Relaxed structures: Fm-3m Pd(111) on F-43m LiAlGe(110)

15 cells of Pd(111) on 4 of LiAlGe(110), with [10-1] along [1-10]; the film is strained by +1.8% and −0.2% in the plane and −0.5% along its normal. The learned potential PET-MAD placed the film on the substrate, for up to three pairs of terminations. DFT then relaxed up to 6 Å on each side of the interface, with the rest of the substrate held and the rest of the film rigid, and the same atoms of each slab alone.

The interface (Al44Ge44Li44Pd90), relaxed in r2SCAN+rVV10:
222
Lattice="-8.4164 0 0 -4.2082 -11.9025 0 0 0 48" pbc="T T F"
Li -8.417 -6.113 6.752
Li -4.209 -6.113 6.752
Li -8.417 -0.162 6.752
Li -4.209 -0.162 6.752
Ge -10.521 -10.465 6.974
Ge -6.313 -10.465 6.974
Ge -6.313 -4.514 6.974
Ge -2.105 -4.514 6.974
Al -8.417 -9.316 7.533
Al -4.209 -9.316 7.533
Al -8.417 -3.365 7.533
Al -4.209 -3.365 7.533
Al -10.52 -11.839 9.118
Al -6.312 -11.839 9.118
Al -6.312 -5.888 9.118
Al -2.104 -5.888 9.118
Li -10.52 -8.897 9.218
Li -6.312 -8.897 9.218
Ge -8.416 -7.389 9.159
Ge -4.208 -7.389 9.159
Li -6.312 -2.946 9.218
Li -2.104 -2.946 9.218
Ge -8.416 -1.438 9.159
Ge -4.208 -1.438 9.159
Ge -10.52 -10.425 11.303
Ge -6.312 -10.425 11.303
Al -8.416 -8.937 11.275
Al -4.208 -8.937 11.275
Li -8.416 -5.957 11.285
Li -4.208 -5.957 11.285
Ge -6.312 -4.473 11.303
Ge -2.104 -4.473 11.303
Al -8.416 -2.986 11.275
Al -4.208 -2.986 11.275
Li -8.416 -0.006 11.285
Li -4.208 -0.006 11.285
Li -10.521 -8.927 13.386
Li -6.312 -8.927 13.386
Ge -8.416 -7.439 13.386
Ge -4.208 -7.439 13.386
Al -6.312 -5.951 13.386
Al -2.104 -5.951 13.386
Li -6.312 -2.976 13.386
Li -2.104 -2.976 13.386
Ge -8.416 -1.488 13.386
Ge -4.208 -1.488 13.386
Al -6.312 0 13.386
Al -2.104 0 13.386
Ge -10.521 -10.415 15.49
Ge -6.312 -10.415 15.49
Al -8.416 -8.927 15.49
Al -4.208 -8.927 15.49
Li -8.416 -5.951 15.49
Li -4.208 -5.951 15.49
Ge -6.312 -4.463 15.49
Ge -2.104 -4.463 15.49
Al -8.416 -2.976 15.49
Al -4.208 -2.976 15.49
Li -4.208 0 15.49
Li 0 0 15.49
Li -10.521 -8.927 17.594
Li -6.312 -8.927 17.594
Ge -8.416 -7.439 17.594
Ge -4.208 -7.439 17.594
Al -6.312 -5.951 17.594
Al -2.104 -5.951 17.594
Li -6.312 -2.976 17.594
Li -2.104 -2.976 17.594
Ge -8.416 -1.488 17.594
Ge -4.208 -1.488 17.594
Al -6.312 0 17.594
Al -2.104 0 17.594
Ge -10.521 -10.415 19.698
Ge -6.312 -10.415 19.698
Al -8.416 -8.927 19.698
Al -4.208 -8.927 19.698
Li -8.416 -5.951 19.698
Li -4.208 -5.951 19.698
Ge -6.312 -4.463 19.698
Ge -2.104 -4.463 19.698
Al -8.416 -2.976 19.698
Al -4.208 -2.976 19.698
Li -4.208 0 19.698
Li 0 0 19.698
Li -10.521 -8.927 21.802
Li -6.312 -8.927 21.802
Ge -8.416 -7.439 21.802
Ge -4.208 -7.439 21.802
Al -6.312 -5.951 21.802
Al -2.104 -5.951 21.802
Li -6.312 -2.976 21.802
Li -2.104 -2.976 21.802
Ge -8.416 -1.488 21.802
Ge -4.208 -1.488 21.802
Al -6.312 0 21.802
Al -2.104 0 21.802
Li -12.601 -11.884 23.858
Li -8.461 -11.847 23.874
Ge -10.527 -10.356 23.909
Ge -6.302 -10.382 23.874
Al -8.44 -8.917 23.941
Al -4.159 -8.907 23.913
Li -8.379 -5.976 23.922
Li -4.202 -5.963 23.905
Ge -6.299 -4.477 23.908
Ge -2.103 -4.467 23.881
Al -8.406 -3.011 23.887
Al -4.237 -2.958 23.905
Al -6.295 -11.889 25.898
Al -10.696 -11.828 25.93
Li -2.196 -3.008 25.911
Li -6.216 -8.993 25.965
Ge -4.099 -7.448 26.022
Al -6.242 -5.995 26.027
Al -10.448 -5.91 25.983
Li -6.279 -3.081 26.006
Ge -8.441 -1.54 25.96
Ge -4.285 -1.359 26.017
Ge -8.37 -7.477 26.061
Li -10.341 -8.288 27.9
Li -8.752 -11.221 27.975
Li -3.731 -5.961 28.106
Li -8.649 -5.906 28.11
Li -1.959 -1.514 28.056
Ge -6.122 -10.749 28.192
Ge -11.469 -10.944 28.262
Al -4.708 -8.48 28.271
Al -7.555 -8.445 28.331
Ge -6.17 -4.711 28.283
Ge -2.013 -4.019 28.271
Al -7.707 -2.278 28.281
Al -4.636 -2.312 28.311
Pd -10.241 -10.052 30.084
Pd -7.555 -10.105 30.122
Pd -4.648 -10.104 30.101
Pd -8.94 -7.69 30.131
Pd -6.109 -7.657 30.123
Pd -3.296 -7.71 30.099
Pd -9.005 -3.015 30.11
Pd -6.156 -2.96 30.102
Pd -3.301 -2.99 30.148
Pd -7.53 -0.605 30.07
Pd -4.71 -0.596 30.104
Pd -1.939 -5.431 30.175
Pd -7.547 -5.335 30.202
Pd -4.734 -5.322 30.19
Pd -1.916 -0.529 30.18
Pd -10.327 -11.704 32.369
Pd -7.537 -11.707 32.418
Pd -4.698 -11.701 32.416
Pd -8.91 -9.329 32.393
Pd -6.101 -9.335 32.399
Pd -3.302 -9.331 32.39
Pd -10.325 -6.955 32.419
Pd -7.517 -6.952 32.427
Pd -4.709 -6.946 32.42
Pd -8.934 -4.564 32.43
Pd -3.314 -4.564 32.435
Pd -6.126 -4.547 32.449
Pd -7.539 -2.176 32.382
Pd -4.721 -2.185 32.41
Pd -1.914 -2.159 32.415
Pd -11.726 -10.953 34.644
Pd -8.933 -10.953 34.641
Pd -6.121 -10.954 34.649
Pd -10.325 -8.578 34.641
Pd -7.517 -8.581 34.645
Pd -4.711 -8.58 34.639
Pd -6.129 -1.425 34.625
Pd -3.32 -1.43 34.648
Pd -0.511 -1.43 34.64
Pd -8.925 -6.194 34.658
Pd -6.118 -6.194 34.653
Pd -3.313 -6.195 34.657
Pd -7.529 -3.801 34.655
Pd -4.72 -3.807 34.657
Pd -1.916 -3.805 34.653
Pd -10.339 -10.182 36.872
Pd -7.533 -10.182 36.872
Pd -4.728 -10.182 36.872
Pd -8.936 -7.801 36.872
Pd -6.131 -7.801 36.872
Pd -3.325 -7.801 36.872
Pd -7.533 -5.421 36.872
Pd -4.728 -5.421 36.872
Pd -1.922 -5.421 36.872
Pd -8.936 -3.041 36.872
Pd -6.131 -3.041 36.872
Pd -3.325 -3.041 36.872
Pd -7.533 -0.66 36.872
Pd -4.728 -0.66 36.872
Pd -1.923 -0.66 36.872
Pd -10.338 -11.781 39.082
Pd -7.532 -11.781 39.082
Pd -4.727 -11.781 39.082
Pd -8.935 -9.4 39.082
Pd -6.13 -9.4 39.082
Pd -3.324 -9.4 39.082
Pd -10.338 -7.02 39.082
Pd -7.532 -7.02 39.082
Pd -4.727 -7.02 39.082
Pd -8.935 -4.639 39.082
Pd -6.13 -4.639 39.082
Pd -3.324 -4.639 39.082
Pd -7.532 -2.259 39.082
Pd -4.727 -2.259 39.082
Pd -1.922 -2.259 39.082
Pd -11.739 -10.993 41.32
Pd -8.934 -10.993 41.32
Pd -6.128 -10.993 41.32
Pd -10.336 -8.613 41.32
Pd -7.531 -8.613 41.32
Pd -4.725 -8.613 41.32
Pd -8.934 -6.232 41.32
Pd -6.128 -6.232 41.32
Pd -3.323 -6.232 41.32
Pd -7.531 -3.852 41.32
Pd -4.725 -3.852 41.32
Pd -1.92 -3.852 41.32
Pd -8.934 -1.471 41.32
Pd -6.128 -1.471 41.32
Pd -3.323 -1.471 41.32

The strained slab of Fm-3m Pd(111) alone (Pd90), relaxed in r2SCAN+rVV10:
90
Lattice="-8.4164 0 0 -4.2082 -11.9025 0 0 0 25.6" pbc="T T F"
Pd -7.513 -10.072 7.25
Pd -6.107 -7.694 7.249
Pd -1.902 -5.316 7.249
Pd -8.924 -2.935 7.249
Pd -6.114 -2.931 7.249
Pd -3.309 -2.933 7.248
Pd -7.519 -0.555 7.249
Pd -4.713 -0.552 7.249
Pd -1.909 -0.551 7.249
Pd -10.318 -10.077 7.25
Pd -4.708 -10.075 7.25
Pd -8.916 -7.696 7.251
Pd -3.303 -7.694 7.25
Pd -7.514 -5.315 7.251
Pd -4.711 -5.31 7.25
Pd -10.327 -11.698 9.487
Pd -7.521 -11.697 9.487
Pd -4.714 -11.698 9.487
Pd -8.922 -9.317 9.488
Pd -6.117 -9.317 9.488
Pd -3.311 -9.316 9.487
Pd -10.324 -6.936 9.488
Pd -7.517 -6.937 9.487
Pd -4.712 -6.936 9.487
Pd -8.92 -4.556 9.487
Pd -6.114 -4.556 9.488
Pd -3.309 -4.555 9.486
Pd -7.519 -2.176 9.487
Pd -4.713 -2.174 9.487
Pd -1.908 -2.175 9.488
Pd -11.73 -10.935 11.695
Pd -8.924 -10.938 11.694
Pd -6.118 -10.936 11.695
Pd -10.326 -8.556 11.694
Pd -7.522 -8.556 11.694
Pd -4.715 -8.555 11.695
Pd -8.922 -6.176 11.694
Pd -6.118 -6.176 11.694
Pd -3.312 -6.174 11.694
Pd -7.52 -3.795 11.694
Pd -4.713 -3.796 11.694
Pd -1.908 -3.795 11.694
Pd -6.117 -1.415 11.694
Pd -3.311 -1.415 11.695
Pd -0.506 -1.414 11.695
Pd -10.325 -10.171 13.904
Pd -7.52 -10.171 13.904
Pd -4.714 -10.171 13.904
Pd -8.922 -7.79 13.904
Pd -6.117 -7.79 13.904
Pd -3.312 -7.79 13.904
Pd -10.325 -5.41 13.904
Pd -7.52 -5.41 13.904
Pd -4.714 -5.41 13.904
Pd -8.922 -3.029 13.904
Pd -6.117 -3.029 13.904
Pd -3.311 -3.029 13.904
Pd -7.52 -0.649 13.904
Pd -4.714 -0.649 13.904
Pd -1.909 -0.649 13.904
Pd -10.324 -11.77 16.114
Pd -7.519 -11.77 16.114
Pd -4.713 -11.77 16.114
Pd -11.727 -9.389 16.114
Pd -8.921 -9.389 16.114
Pd -6.116 -9.389 16.114
Pd -10.324 -7.009 16.114
Pd -7.519 -7.009 16.114
Pd -4.713 -7.009 16.114
Pd -8.921 -4.628 16.114
Pd -6.116 -4.628 16.114
Pd -3.311 -4.628 16.114
Pd -7.519 -2.248 16.114
Pd -4.713 -2.248 16.114
Pd -1.908 -2.248 16.114
Pd -11.725 -10.982 18.352
Pd -8.92 -10.982 18.352
Pd -6.114 -10.982 18.352
Pd -10.323 -8.602 18.352
Pd -7.517 -8.602 18.352
Pd -4.712 -8.602 18.352
Pd -8.92 -6.221 18.352
Pd -6.114 -6.221 18.352
Pd -3.309 -6.221 18.352
Pd -7.517 -3.84 18.352
Pd -4.712 -3.84 18.352
Pd -1.906 -3.84 18.352
Pd -8.92 -1.46 18.352
Pd -6.114 -1.46 18.352
Pd -3.309 -1.46 18.352
